Relaxed structures: F-43m ScPdSb(100) on P21/c TaON(11-1)

4 cells of ScPdSb(100) on 2 of TaON(11-1), with [010] along [101]; the film is strained by +3.9% and −0.2% in the plane and −1.7% along its normal. The learned potential PET-MAD placed the film on the substrate, for up to three pairs of terminations. DFT then relaxed up to 6 Å on each side of the interface, with the rest of the substrate held and the rest of the film rigid, and the same atoms of each slab alone.

The interface (48 N, 48 O, 28 Pd, 28 Sb, 28 Sc and 48 Ta atoms), relaxed in r2SCAN+rVV10:
228
Lattice="6.5438 0 0 -0.3362 12.6887 0 0 0 53.76" pbc="T T F"
O 4.089 2.143 7.134
O 0.649 8.487 7.134
N 1.186 1.317 7.431
N 4.29 7.661 7.431
N 5.754 4.385 7.476
N 2.314 10.729 7.476
O 5.665 0.135 7.89
Ta 5.869 2.36 7.901
O 2.225 6.479 7.89
Ta 2.429 8.705 7.901
Ta 4.271 5.789 8.144
Ta 0.831 12.133 8.144
O 2.901 4.214 8.183
O 6.005 10.558 8.183
Ta 0.931 5.063 8.447
Ta 4.035 11.407 8.447
Ta 2.66 2.187 8.479
Ta 5.764 8.532 8.479
N 3.007 0.143 8.913
N 6.111 6.487 8.913
N 0.81 3.153 9.151
N 3.914 9.498 9.151
O 4.774 2.341 9.499
O 1.334 8.686 9.499
O 3.967 6.031 10.075
O 0.528 12.375 10.075
N 1.282 5.365 10.464
N 4.386 11.709 10.464
N 2.562 2.02 10.649
N 5.666 8.365 10.649
Ta 5.969 6.264 10.954
Ta 2.529 12.609 10.954
Ta 1.175 3.397 11.195
O 5.7 4.272 11.164
Ta 4.279 9.741 11.195
O 2.26 10.617 11.164
Ta 4.399 2.723 11.421
Ta 0.959 9.067 11.421
O 6.407 1.862 11.506
O 2.967 8.206 11.506
Ta 2.67 6.247 11.694
Ta 5.774 12.591 11.694
N 3.019 4.136 11.95
N 6.123 10.48 11.95
N 4.255 0.787 12.177
N 0.815 7.132 12.177
O 1.554 0.071 12.509
O 4.658 6.415 12.509
O 0.877 3.72 13.181
O 3.981 10.065 13.181
N 4.733 3.007 13.515
N 1.293 9.351 13.515
N 2.523 6.002 13.746
N 5.626 12.346 13.746
Ta 2.867 3.895 14.003
Ta 5.971 10.239 14.003
O 2.597 1.918 14.233
O 5.701 8.262 14.233
Ta 4.587 1.079 14.276
Ta 1.147 7.424 14.276
Ta 1.284 0.358 14.478
O 6.378 5.863 14.521
Ta 4.388 6.702 14.478
O 2.938 12.207 14.521
Ta 6.108 3.886 14.752
Ta 2.668 10.23 14.752
N 6.453 1.779 15.009
N 3.013 8.124 15.009
N 4.243 4.774 15.239
N 0.803 11.119 15.239
O 1.554 4.061 15.573
O 4.658 10.405 15.573
O 4.317 1.366 16.246
O 0.877 7.71 16.246
N 1.629 0.652 16.58
N 4.733 6.997 16.58
N 5.963 3.648 16.811
N 2.523 9.992 16.811
Ta 6.307 1.541 17.068
Ta 2.867 7.885 17.068
Ta 4.587 5.069 17.341
O 2.597 5.908 17.298
Ta 1.147 11.414 17.341
O 5.701 12.252 17.298
Ta 1.284 4.348 17.543
Ta 4.388 10.692 17.543
O 3.274 3.509 17.586
O -0.166 9.853 17.586
Ta 3.004 1.532 17.817
Ta 6.108 7.876 17.817
N -0.091 5.769 18.074
N 3.013 12.114 18.074
N 1.139 2.42 18.304
N 4.243 8.765 18.304
O 4.994 1.707 18.638
O 1.554 8.051 18.638
O 4.317 5.356 19.311
O 0.877 11.701 19.311
N 1.62 4.619 19.64
N 4.756 10.985 19.65
N 2.854 1.274 19.883
N 5.957 7.663 19.873
Ta 6.301 5.525 20.113
Ta 2.891 11.868 20.124
Ta 1.463 2.691 20.411
O 6.025 3.555 20.362
Ta 4.588 9.066 20.413
O 2.598 9.904 20.359
O 0.169 1.127 20.617
Ta 4.711 1.976 20.611
Ta 1.27 8.355 20.611
O 3.265 7.521 20.665
Ta 2.974 5.524 20.841
Ta 6.127 11.859 20.914
N 3.31 3.385 21.174
N -0.102 9.768 21.216
N 1.13 6.425 21.329
N 4.597 0.03 21.407
O 4.944 5.722 21.643
O 1.596 12.023 21.722
O 1.142 2.897 22.402
O 4.31 9.43 22.412
N 5.106 2.226 22.622
N 1.669 8.611 22.723
N 2.784 5.259 22.867
N 6.092 11.753 23.059
Ta 3.114 3.174 23.223
O 6.062 7.514 23.334
Ta -0.196 9.496 23.295
Ta 1.509 6.689 23.424
Ta 4.942 0.365 23.535
O 0.087 5.184 23.647
Ta 4.657 5.945 23.566
O 2.945 1.156 23.67
Ta 1.499 12.154 23.696
Ta 6.297 3.161 23.939
O 3.395 11.493 23.911
Ta 3.096 9.314 23.993
N 4.502 4.099 24.289
N 3.358 7.331 24.329
N 1.326 10.326 24.555
O 1.687 3.397 24.766
O 5.057 9.33 24.782
N 5.693 1.559 24.978
Pd 0.217 6.136 25.71
Pd 0.021 12.563 25.785
Sc 4.775 8.077 26.453
Sc 2.049 4.163 26.644
Sc 1.669 10.739 26.845
Sc 5.053 1.569 27.001
Sb 1.71 7.746 26.999
Sb 2.062 1.29 27.121
Sb 4.839 11.003 27.13
Sb 5.125 4.567 27.15
Pd 3.361 6.196 28.447
Pd 0.325 2.927 28.546
Pd 0.01 9.288 28.468
Pd 3.231 12.456 28.689
Sc 1.898 1.36 30.143
Sb 5.197 1.385 30.137
Sb 1.857 4.562 30.066
Sc 5.094 4.564 30.101
Sc 1.708 7.717 30.068
Sb 4.984 7.703 30.051
Sb 1.619 10.842 30.112
Sc 4.933 10.85 30.129
Pd 3.496 2.947 31.651
Pd 0.14 6.119 31.651
Pd 3.328 9.292 31.651
Pd -0.028 12.464 31.651
Sb 1.903 1.361 33.223
Sc 5.174 1.361 33.201
Sc 1.818 4.533 33.201
Sb 5.09 4.533 33.223
Sb 1.734 7.705 33.223
Sc 5.006 7.705 33.201
Sc 1.65 10.877 33.201
Sb 4.922 10.877 33.223
Pd 0.224 2.947 34.761
Pd 3.412 6.119 34.761
Pd 0.056 9.292 34.761
Pd 3.243 12.464 34.761
Sc 1.902 1.361 36.311
Sb 5.175 1.361 36.334
Sb 1.819 4.533 36.334
Sc 5.09 4.533 36.311
Sc 1.734 7.705 36.311
Sb 5.006 7.705 36.334
Sb 1.651 10.877 36.334
Sc 4.922 10.877 36.311
Pd 3.496 2.947 37.872
Pd 0.14 6.119 37.872
Pd 3.328 9.292 37.872
Pd -0.028 12.464 37.872
Sb 1.903 1.361 39.444
Sc 5.174 1.361 39.421
Sc 1.818 4.533 39.421
Sb 5.09 4.533 39.444
Sb 1.734 7.705 39.444
Sc 5.006 7.705 39.421
Sc 1.65 10.877 39.421
Sb 4.922 10.877 39.444
Pd 0.224 2.947 40.982
Pd 3.412 6.119 40.982
Pd 0.056 9.292 40.982
Pd 3.243 12.464 40.982
Sc 1.903 1.361 42.533
Sb 5.178 1.361 42.525
Sb 1.818 4.534 42.522
Sc 5.09 4.54 42.533
Sc 1.735 7.705 42.533
Sb 5.01 7.706 42.525
Sb 1.65 10.878 42.522
Sc 4.922 10.884 42.533
Pd 3.499 2.95 44.04
Pd 0.143 6.122 44.049
Pd 3.331 9.294 44.04
Pd -0.025 12.466 44.049
Sc 5.075 1.275 45.531
Sc 1.933 4.626 45.526
Sc 4.907 7.619 45.531
Sc 1.764 10.971 45.526
Sb 2.004 1.279 45.724
Sb 5.002 4.62 45.724
Sb 1.836 7.623 45.724
Sb 4.833 10.965 45.724
Pd 0.232 2.951 46.662
Pd 0.064 9.296 46.662

The strained slab of F-43m ScPdSb(100) alone (28 Pd, 28 Sb and 28 Sc atoms), relaxed in r2SCAN+rVV10:
84
Lattice="6.5438 0 0 -0.3362 12.6887 0 0 0 34.56" pbc="T T F"
Pd 0.111 6.071 6.867
Pd -0.058 12.415 6.866
Sb 1.982 1.418 7.904
Sb 4.949 4.381 7.905
Sb 1.814 7.763 7.905
Sb 4.78 10.725 7.905
Sc 5.098 1.345 8.053
Sc 1.834 4.454 8.054
Sc 4.929 7.689 8.053
Sc 1.665 10.799 8.054
Pd 0.194 2.899 9.568
Pd 3.381 6.072 9.573
Pd 0.025 9.244 9.568
Pd 3.213 12.416 9.573
Sc 1.87 1.315 11.048
Sc 5.062 4.485 11.049
Sc 1.702 7.659 11.049
Sc 4.894 10.829 11.049
Sb 5.148 1.312 11.113
Sb 1.784 4.487 11.113
Sb 4.98 7.656 11.113
Sb 1.616 10.831 11.113
Pd 3.466 2.9 12.624
Pd 0.11 6.072 12.624
Pd 3.298 9.244 12.624
Pd -0.058 12.416 12.624
Sb 1.873 1.313 14.196
Sc 5.145 1.313 14.174
Sc 1.789 4.485 14.174
Sb 5.061 4.486 14.196
Sb 1.705 7.658 14.196
Sc 4.977 7.657 14.174
Sc 1.621 10.829 14.174
Sb 4.893 10.83 14.196
Pd 0.194 2.9 15.734
Pd 3.382 6.072 15.734
Pd 0.026 9.244 15.734
Pd 3.214 12.416 15.734
Sc 1.873 1.313 17.284
Sb 5.145 1.313 17.307
Sb 1.789 4.486 17.307
Sc 5.061 4.485 17.284
Sc 1.705 7.657 17.284
Sb 4.977 7.658 17.307
Sb 1.621 10.83 17.307
Sc 4.893 10.829 17.284
Pd 3.466 2.9 18.845
Pd 0.11 6.072 18.845
Pd 3.298 9.244 18.845
Pd -0.058 12.416 18.845
Sb 1.873 1.313 20.417
Sc 5.145 1.313 20.395
Sc 1.789 4.485 20.395
Sb 5.061 4.486 20.417
Sb 1.705 7.658 20.417
Sc 4.977 7.657 20.395
Sc 1.621 10.829 20.395
Sb 4.893 10.83 20.417
Pd 0.194 2.9 21.955
Pd 3.382 6.072 21.955
Pd 0.026 9.244 21.955
Pd 3.214 12.416 21.955
Sc 1.873 1.313 23.506
Sb 5.149 1.314 23.498
Sb 1.788 4.486 23.495
Sc 5.061 4.492 23.506
Sc 1.705 7.657 23.506
Sb 4.98 7.658 23.498
Sb 1.62 10.83 23.495
Sc 4.893 10.836 23.506
Pd 3.47 2.902 25.013
Pd 0.113 6.074 25.022
Pd 3.301 9.246 25.013
Pd -0.055 12.419 25.022
Sc 5.045 1.227 26.504
Sc 1.903 4.579 26.498
Sc 4.877 7.572 26.504
Sc 1.735 10.923 26.498
Sb 1.975 1.231 26.697
Sb 4.972 4.573 26.697
Sb 1.807 7.576 26.697
Sb 4.804 10.917 26.697
Pd 0.202 2.903 27.635
Pd 0.034 9.248 27.635
